Relaxed surfaces of TiGe (Cmcm)

Miller indices refer to the conventional cell with roughly a = 3.6 Å, b = 9.6 Å, c = 3.7 Å. A slab's termination, or an adsorbate's site, needn't be the most stable one. Unless it was free, the lattice is the bulk crystal's, which may come from another functional.

A (111) slab (12 Ge and 12 Ti atoms), relaxed in r2SCAN+rVV10:
24
Lattice="5.1051 0 0 -1.2726 4.9907 0 0 0 27.9073" pbc="T T F"
Ge 0.263 4.822 7.21
Ti 1.296 2.342 7.682
Ge 3.766 2.955 7.804
Ti 3.952 0.351 8.087
Ge 0.158 2.046 9.895
Ti -0.036 4.636 9.903
Ti 2.617 2.633 10.438
Ge 3.625 0.223 10.626
Ge -1.041 4.307 12.308
Ti -0.024 1.902 12.474
Ti 1.345 4.928 13.005
Ge 2.377 2.529 13.065
Ge 4.015 1.597 14.842
Ti 3.775 4.188 14.903
Ti 1.311 2.224 15.433
Ge 1.056 4.81 15.599
Ge 2.767 3.902 17.282
Ti 3.775 1.492 17.47
Ge 1.129 2.08 18.013
Ti 0.051 4.48 18.004
Ti 2.441 3.774 19.82
Ge 2.626 1.171 20.104
Ti -0.009 1.783 20.225
Ge -0.248 4.294 20.697

A (010) slab (6 Ge and 6 Ti atoms), relaxed in r2SCAN+rVV10:
12
Lattice="3.6047 0 0 0 3.6788 0 0 0 26.909" pbc="T T F"
Ge 1.802 2.759 7.453
Ti 0 0.92 7.589
Ge 1.802 0.92 9.587
Ti 0 2.759 9.931
Ti 1.802 0.92 12.175
Ge 0 2.759 12.521
Ge 0 0.92 14.388
Ti 1.802 2.759 14.734
Ti 0 0.92 16.978
Ge 1.802 2.759 17.322
Ti 0 2.759 19.32
Ge 1.802 0.92 19.456

A (131) slab (14 Ge and 14 Ti atoms), relaxed in r2SCAN+rVV10:
28
Lattice="5.1504 0 0 -1.3662 6.1424 0 0 0 27.3816" pbc="T T F"
Ge 0.649 6.007 7.401
Ge 0.642 2.009 7.56
Ti 3.234 5.755 7.591
Ti 3.289 2.161 8.169
Ti 0.661 3.923 9.301
Ge 3.24 4.227 9.6
Ge 3.208 0.269 9.804
Ti 0.651 0.635 9.97
Ti 3.245 2.31 11.358
Ge 0.673 2.627 11.594
Ge -0.654 4.832 11.752
Ti 1.924 5.136 12.032
Ti 0.705 0.679 13.37
Ge 3.286 0.998 13.621
Ge 1.97 3.193 13.761
Ti -0.601 3.511 14.012
Ti 1.965 5.197 15.35
Ge -0.607 5.501 15.63
Ge 4.583 1.564 15.788
Ti 2.01 1.88 16.024
Ti -0.546 3.556 17.411
Ge 2.047 3.922 17.577
Ge 0.649 6.106 17.781
Ti 4.594 0.267 18.081
Ti 1.966 2.029 19.212
Ge 4.613 2.182 19.822
Ti 0.655 4.578 19.791
Ge 3.24 4.327 19.981

A (112) slab (14 Ge and 14 Ti atoms), relaxed in r2SCAN+rVV10:
28
Lattice="5.1051 0 0 2.5599 7.6831 0 0 0 25.5548" pbc="T T F"
Ge 2.736 7.275 7.622
Ti 5.297 6.41 7.689
Ge 5.378 3.935 7.906
Ti 2.696 4.779 8.602
Ti 1.241 1.72 9.027
Ge 3.704 2.473 9.178
Ge 4.043 6.939 9.775
Ti 3.927 0.037 10.077
Ti 5.07 4.671 10.556
Ge 2.361 5.469 11.03
Ge 5.265 2.217 11.322
Ti 2.59 2.974 11.716
Ti 3.786 7.663 12.21
Ge 3.62 0.759 12.617
Ge 4.045 5.162 12.937
Ti 6.439 5.941 13.345
Ti 5.075 2.947 13.839
Ge 2.4 3.705 14.233
Ge 0.199 0.453 14.525
Ti 2.595 1.251 14.999
Ti 3.738 5.884 15.478
Ge 6.182 6.665 15.78
Ge 3.961 3.449 16.377
Ti 6.424 4.202 16.528
Ti 4.969 1.143 16.953
Ge 2.287 1.986 17.649
Ge 2.384 6.33 17.933
Ti 4.928 7.194 17.866

A (081) slab (20 Ge and 20 Ti atoms), relaxed in r2SCAN+rVV10:
40
Lattice="3.6047 0 0 -1.8023 15.4709 0 0 0 27.1915" pbc="T T F"
Ge 1.802 14.386 7.637
Ti 1.802 0.845 7.761
Ge 0 2.66 8.163
Ti 1.802 4.403 8.838
Ge 0 6.197 9.297
Ti 0 13.972 9.544
Ge 0 0.342 9.709
Ti 1.802 7.915 10.006
Ge 0 9.721 10.386
Ti 1.802 1.986 10.532
Ge 0 3.827 10.741
Ti 1.802 11.449 11.033
Ti 1.802 5.444 11.64
Ge 0 7.291 11.926
Ge 0 13.084 11.911
Ti 1.802 14.943 12.092
Ti 1.802 8.96 12.745
Ge 1.802 1.153 12.986
Ge 0 10.78 13.049
Ti 0 3.031 13.208
Ti 1.802 12.44 13.984
Ge 1.802 4.691 14.143
Ge 0 14.318 14.206
Ti 0 6.511 14.447
Ti 0 0.528 15.1
Ge 1.802 2.387 15.281
Ge 1.802 8.18 15.265
Ti 0 10.027 15.552
Ti 0 4.022 16.159
Ge 1.802 11.644 16.451
Ti 0 13.485 16.66
Ge 1.802 5.75 16.805
Ti 0 7.556 17.185
Ge 1.802 15.129 17.482
Ti 1.802 1.499 17.648
Ge 1.802 9.274 17.894
Ti 0 11.068 18.354
Ge 1.802 12.81 19.028
Ti 0 14.626 19.43
Ge 0 1.085 19.554

A (112) slab (14 Ge and 14 Ti atoms), relaxed in r2SCAN+rVV10:
28
Lattice="5.1051 0 0 2.5599 7.6831 0 0 0 25.7014" pbc="T T F"
Ge 4 6.97 7.243
Ti 6.504 7.558 7.916
Ge 2.534 5.296 8.334
Ti 5.158 4.763 8.477
Ge 5.225 2.193 8.71
Ti 2.58 2.986 9.479
Ti 3.794 7.662 9.808
Ge 3.651 0.773 10.258
Ge 3.965 5.183 10.636
Ti 6.435 5.936 10.952
Ti 5.053 2.907 11.409
Ge 2.319 3.724 11.929
Ge 0.2 0.442 12.197
Ti 2.594 1.221 12.596
Ti 3.799 5.9 13.106
Ge 6.193 6.679 13.504
Ge 4.074 3.398 13.773
Ti 6.444 4.214 14.292
Ti 5.063 1.185 14.749
Ge 2.428 1.938 15.066
Ge 2.742 6.348 15.443
Ti 5.158 7.142 15.893
Ti 3.812 4.135 16.223
Ge 6.272 4.928 16.991
Ti 1.234 2.358 17.224
Ge 3.859 1.825 17.367
Ti 2.448 7.246 17.786
Ge 2.392 0.151 18.458

A (081) slab (20 Ge and 20 Ti atoms), relaxed in r2SCAN+rVV10:
40
Lattice="3.6047 0 0 -1.8023 15.4709 0 0 0 25.2348" pbc="T T F"
Ge 1.802 1.823 7.44
Ge 1.802 7.572 7.514
Ti 0 0.085 7.616
Ti 0 9.476 7.877
Ge 1.802 11.325 8.195
Ti 0 3.374 8.54
Ge 1.802 5.241 8.474
Ti 0 13.094 8.857
Ti 0 6.844 9.556
Ge 1.802 8.781 9.747
Ge 1.802 14.622 9.919
Ti 1.802 1.06 9.982
Ti 0 10.436 10.585
Ge 1.802 12.275 10.849
Ge 0 2.624 10.987
Ti 1.802 4.502 11.041
Ti 0 13.882 11.918
Ge 0 6.103 12.009
Ge 0 0.306 12.189
Ti 1.802 7.959 12.167
Ge 0 9.641 13.046
Ti 1.802 1.988 13.068
Ge 0 3.844 13.226
Ti 1.802 11.537 13.317
Ti 1.802 5.446 14.193
Ge 0 7.323 14.248
Ge 0 13.143 14.386
Ti 1.802 14.982 14.65
Ti 1.802 8.887 15.253
Ge 0 10.796 15.316
Ge 1.802 1.166 15.487
Ti 0 3.104 15.679
Ti 1.802 12.324 16.378
Ti 0 6.573 16.695
Ge 1.802 4.707 16.761
Ge 0 14.094 17.04
Ti 0 0.472 17.358
Ti 0 9.862 17.619
Ge 1.802 2.375 17.721
Ge 1.802 8.124 17.795

A (113) slab (18 Ge and 18 Ti atoms), relaxed in r2SCAN+rVV10:
36
Lattice="5.1051 0 0 1.2873 10.7657 0 0 0 25.4324" pbc="T T F"
Ge 2.723 9.879 7.264
Ti 5.219 10.506 7.823
Ge 5.131 2.16 8.313
Ge 1.27 8.329 8.546
Ti 3.895 7.84 8.794
Ti 2.591 2.921 8.967
Ge 3.895 5.322 9.377
Ti 1.29 0.137 9.716
Ge 3.715 0.92 10.039
Ti 1.249 6.241 10.049
Ti 5.015 3.303 10.77
Ge 2.678 8.558 10.862
Ti 5.155 9.314 11.07
Ge 2.313 4.179 11.152
Ge 0.205 0.968 11.995
Ti 3.781 6.457 11.966
Ti 2.595 1.796 12.228
Ge 1.064 7.304 12.39
Ge 4.056 4.118 13.042
Ti 2.525 9.626 13.205
Ge 4.915 10.453 13.438
Ti 1.338 4.964 13.467
Ge 2.807 7.242 14.28
Ti 5.07 2.107 14.363
Ge 2.442 2.863 14.57
Ti 5.21 8.118 14.662
Ti 3.87 5.18 15.383
Ge 1.405 10.501 15.394
Ti 2.543 0.518 15.716
Ge 1.225 6.099 16.056
Ti 2.528 8.5 16.465
Ti 1.225 3.581 16.638
Ge 3.85 3.092 16.886
Ge 5.094 9.261 17.119
Ti 5.006 0.915 17.609
Ge 2.397 1.542 18.169

A (061) slab (16 Ge and 16 Ti atoms), relaxed in r2SCAN+rVV10:
32
Lattice="3.6047 0 0 -1.8023 12.0256 0 0 0 27.3007" pbc="T T F"
Ge 1.802 11.483 7.629
Ti 1.802 1.374 7.923
Ge 0 3.15 8.488
Ti 1.802 4.844 9.301
Ti -0.001 10.902 9.496
Ge -0.001 0.698 9.818
Ge 0 6.605 9.87
Ti 1.803 8.246 10.732
Ti 1.802 2.263 10.78
Ge 0 4.088 11.141
Ge 0 9.791 11.767
Ti 1.803 11.631 12.103
Ti 1.802 5.623 12.174
Ge 0 7.395 12.69
Ge 1.802 1.204 13.144
Ti 0 3.06 13.522
Ti 1.802 8.965 13.778
Ge 0 10.822 14.156
Ge 1.802 4.63 14.611
Ti 0 6.403 15.127
Ti 0 0.394 15.197
Ge 1.802 2.235 15.534
Ge 1.803 7.938 16.16
Ti 0.001 9.762 16.521
Ti 0 3.78 16.568
Ge 1.802 5.421 17.431
Ge 1.803 11.328 17.483
Ti 1.803 1.124 17.805
Ti 0 7.182 17.999
Ge 1.803 8.875 18.812
Ti 0 10.652 19.378
Ge 0 0.542 19.672

A (113) slab (18 Ge and 18 Ti atoms), relaxed in r2SCAN+rVV10:
36
Lattice="5.1051 0 0 1.2873 10.7657 0 0 0 24.2799" pbc="T T F"
Ge 2.708 9.803 7.221
Ge 2.686 5.434 7.557
Ti 5.245 4.618 7.731
Ti 5.215 10.537 7.794
Ge 5.251 2.156 8.245
Ge 1.201 8.399 8.608
Ti 3.828 7.739 8.668
Ti 2.614 3.1 8.886
Ti 1.223 0.13 9.647
Ge 3.987 5.39 9.745
Ti 1.331 6.198 9.932
Ge 3.635 0.99 9.979
Ti 5.061 3.258 10.814
Ge 2.701 8.583 10.836
Ti 5.143 9.369 11.043
Ge 2.324 4.145 11.218
Ge 0.21 0.927 11.946
Ti 3.786 6.502 12.044
Ti 2.607 1.75 12.236
Ge 1.078 7.325 12.334
Ge 4.068 4.106 13.062
Ti 2.537 9.648 13.237
Ge 4.978 10.434 13.443
Ti 1.332 4.994 13.466
Ti 5.062 2.054 14.348
Ge 2.757 7.262 14.3
Ge 2.406 2.861 14.535
Ti 5.169 8.121 14.633
Ti 3.778 5.151 15.394
Ti 2.565 0.512 15.612
Ge 1.373 10.618 15.672
Ge 1.141 6.095 16.035
Ti 1.147 3.634 16.549
Ti 2.464 8.48 16.486
Ge 3.706 2.818 16.723
Ge 4.971 9.214 17.059
